Relaxed structures: P4/nmm CuMnAs(001) on Pnma Sb2S3(100)

3 cells of CuMnAs(001) on 1 of Sb2S3(100), with [100] along [010]; the film is strained by +1.6% and −1.0% in the plane and −0.4% along its normal. The learned potential PET-MAD placed the film on the substrate, for up to three pairs of terminations. DFT then relaxed up to 6 Å on each side of the interface, with the rest of the substrate held and the rest of the film rigid, and the same atoms of each slab alone.

The interface (12 As, 12 Cu, 12 Mn, 24 S and 16 Sb atoms), relaxed in r2SCAN+rVV10:
76
Lattice="3.8389 0 0 0 11.2201 0 0 0 48" pbc="T T F"
S 0.951 2.081 6.809
Sb 2.872 0.428 7.498
S 2.871 4.945 7.55
S 0.956 9.772 8.626
Sb 0.952 3.829 8.737
Sb 2.875 7.598 9.486
S 2.874 1.307 9.769
S 0.954 6.249 10.521
Sb 0.949 10.801 10.862
S 2.873 9.023 11.537
S 0.96 3.47 12.539
Sb 2.879 5.224 13.192
S 2.879 0.681 13.463
S 0.96 6.979 14.312
Sb 0.96 1.948 14.557
Sb 2.879 9.272 15.213
S 2.879 4.241 15.457
S 0.96 10.539 16.306
Sb 0.96 5.997 16.578
S 2.879 7.751 17.23
S 0.96 2.14 18.261
Sb 2.879 0.387 18.913
S 2.879 4.929 19.185
S 0.96 9.851 20.034
Sb 0.96 3.662 20.279
Sb 2.879 7.558 20.934
S 2.879 1.369 21.179
S 0.96 6.291 22.028
Sb 0.96 10.834 22.299
S 2.879 9.08 22.952
S 1.003 3.258 24.015
Sb 3.009 5.41 24.575
S 2.957 0.493 25.272
S 1.031 6.803 25.626
Sb 1.006 2.193 26.168
Sb 3.013 9.457 26.316
S 2.944 4.151 26.755
Sb 2.999 6.09 28.378
S 3.095 9.68 28.917
S 3.076 2.184 29.097
Cu 1.094 5.885 30.212
Cu 1.179 9.719 30.238
Cu 1.157 2.182 30.34
Cu 3.031 4.162 30.285
Cu 3.094 0.301 30.352
Cu 3.084 7.877 30.421
As 1.163 7.777 31.916
As 1.174 0.277 32.006
As 1.136 4.058 31.98
Mn 3.079 2.182 32.39
Mn 3.063 5.889 32.384
Mn 3.097 9.697 32.446
Mn 1.173 7.753 34.43
Mn 1.178 0.273 34.48
Mn 1.172 4.024 34.464
As 3.093 2.146 34.92
As 3.091 5.896 34.912
As 3.096 9.616 34.934
Cu 3.095 0.275 36.583
Cu 1.175 2.145 36.583
Cu 3.095 4.015 36.583
Cu 1.175 5.885 36.583
Cu 3.095 7.755 36.583
Cu 1.175 9.625 36.583
As 1.175 0.275 38.232
As 1.175 4.015 38.232
As 1.175 7.755 38.232
Mn 3.095 2.145 38.705
Mn 3.095 5.885 38.705
Mn 3.095 9.625 38.705
Mn 1.175 0.275 40.707
Mn 1.175 4.015 40.707
Mn 1.175 7.755 40.707
As 3.095 2.145 41.18
As 3.095 5.885 41.18
As 3.095 9.625 41.18

The strained slab of P4/nmm CuMnAs(001) alone (12 As, 12 Cu and 12 Mn atoms), relaxed in r2SCAN+rVV10:
36
Lattice="3.8389 0 0 0 11.2201 0 0 0 24" pbc="T T F"
Cu 3.117 0.277 6.705
Cu 1.197 2.147 6.693
Cu 3.117 4.017 6.705
Cu 1.197 5.886 6.693
Cu 3.117 7.757 6.705
Cu 1.197 9.627 6.693
As 1.197 0.277 8.213
As 1.197 4.017 8.213
As 1.197 7.757 8.213
Mn 3.116 2.147 8.635
Mn 3.116 5.887 8.635
Mn 3.116 9.627 8.635
Mn 1.196 0.28 10.705
Mn 1.196 4.02 10.705
Mn 1.196 7.76 10.705
As 3.116 2.15 11.151
As 3.116 5.89 11.151
As 3.116 9.63 11.151
Cu 3.116 0.281 12.825
Cu 1.196 2.151 12.825
Cu 3.116 4.021 12.825
Cu 1.196 5.891 12.825
Cu 3.116 7.761 12.825
Cu 1.196 9.631 12.825
As 1.196 0.281 14.474
As 1.196 4.021 14.474
As 1.196 7.761 14.474
Mn 3.116 2.151 14.946
Mn 3.116 5.891 14.946
Mn 3.116 9.631 14.946
Mn 1.196 0.281 16.948
Mn 1.196 4.021 16.948
Mn 1.196 7.761 16.948
As 3.116 2.151 17.421
As 3.116 5.891 17.421
As 3.116 9.631 17.421

The interface (12 As, 12 Cu, 12 Mn, 24 S and 16 Sb atoms), relaxed in r2SCAN+rVV10:
76
Lattice="3.8389 0 0 0 11.2201 0 0 0 48" pbc="T T F"
S 0.951 2.081 6.639
Sb 2.872 0.428 7.329
S 2.871 4.945 7.38
S 0.956 9.772 8.456
Sb 0.952 3.829 8.567
Sb 2.875 7.598 9.316
S 2.874 1.307 9.599
S 0.954 6.249 10.351
Sb 0.949 10.801 10.692
S 2.873 9.023 11.367
S 0.96 3.47 12.369
Sb 2.879 5.224 13.022
S 2.879 0.681 13.293
S 0.96 6.979 14.142
Sb 0.96 1.948 14.387
Sb 2.879 9.272 15.043
S 2.879 4.241 15.287
S 0.96 10.539 16.136
Sb 0.96 5.997 16.408
S 2.879 7.751 17.06
S 0.96 2.14 18.091
Sb 2.879 0.387 18.743
S 2.879 4.929 19.015
S 0.96 9.851 19.864
Sb 0.96 3.662 20.108
Sb 2.879 7.558 20.764
S 2.879 1.369 21.009
S 0.96 6.291 21.858
Sb 0.96 10.834 22.13
S 2.879 9.08 22.782
S 0.751 3.34 23.756
Sb 2.519 5.253 24.341
S 2.734 0.439 24.931
S 0.723 6.941 25.31
Sb 0.816 1.899 25.743
S 2.606 4.215 26.653
Sb 0.624 5.933 27.556
Sb 0.308 9.931 27.941
S 2.514 7.712 28.343
S 2.336 0.391 28.454
As 0.424 2.156 30.559
As 0.446 5.592 30.633
As 0.494 9.497 30.569
Mn 2.403 7.526 30.748
Mn 2.355 0.269 30.851
Mn 2.353 3.859 31.001
Mn 0.414 2.018 33.021
Mn 0.402 9.492 33.037
Mn 0.413 5.722 33.077
As 2.332 7.603 33.431
As 2.328 0.144 33.466
As 2.333 3.87 33.553
Cu 0.409 0.129 35.111
Cu 0.406 7.615 35.106
Cu 2.327 9.467 35.137
Cu 2.331 1.978 35.155
Cu 0.411 3.863 35.15
Cu 2.329 5.77 35.16
As 0.41 2 36.78
As 0.41 5.74 36.78
As 0.41 9.48 36.78
Mn 2.33 0.13 37.253
Mn 2.33 3.87 37.253
Mn 2.33 7.61 37.253
Mn 0.41 2 39.255
Mn 0.41 5.74 39.255
Mn 0.41 9.48 39.255
As 2.33 0.13 39.728
As 2.33 3.87 39.728
As 2.33 7.61 39.728
Cu 0.41 0.13 41.377
Cu 2.33 2 41.377
Cu 0.41 3.87 41.377
Cu 2.33 5.74 41.377
Cu 0.41 7.61 41.377
Cu 2.33 9.48 41.377

The strained slab of P4/nmm CuMnAs(001) alone (12 As, 12 Cu and 12 Mn atoms), relaxed in r2SCAN+rVV10:
36
Lattice="3.8389 0 0 0 11.2201 0 0 0 24" pbc="T T F"
As 0.411 1.957 6.555
As 0.411 5.697 6.555
As 0.411 9.437 6.555
Mn 2.33 0.087 6.942
Mn 2.33 3.827 6.942
Mn 2.33 7.567 6.942
Mn 0.41 1.962 9.03
Mn 0.41 5.702 9.03
Mn 0.41 9.442 9.03
As 2.329 0.092 9.545
As 2.329 3.832 9.545
As 2.329 7.572 9.545
Cu 0.41 0.093 11.163
Cu 2.329 1.963 11.189
Cu 0.41 3.833 11.163
Cu 2.329 5.703 11.189
Cu 0.41 7.573 11.163
Cu 2.329 9.443 11.189
As 0.409 1.964 12.825
As 0.409 5.704 12.825
As 0.409 9.444 12.825
Mn 2.329 0.094 13.297
Mn 2.329 3.834 13.297
Mn 2.329 7.574 13.297
Mn 0.409 1.964 15.299
Mn 0.409 5.704 15.299
Mn 0.409 9.444 15.299
As 2.329 0.094 15.772
As 2.329 3.834 15.772
As 2.329 7.574 15.772
Cu 0.409 0.094 17.421
Cu 2.329 1.964 17.421
Cu 0.409 3.834 17.421
Cu 2.329 5.704 17.421
Cu 0.409 7.574 17.421
Cu 2.329 9.444 17.421
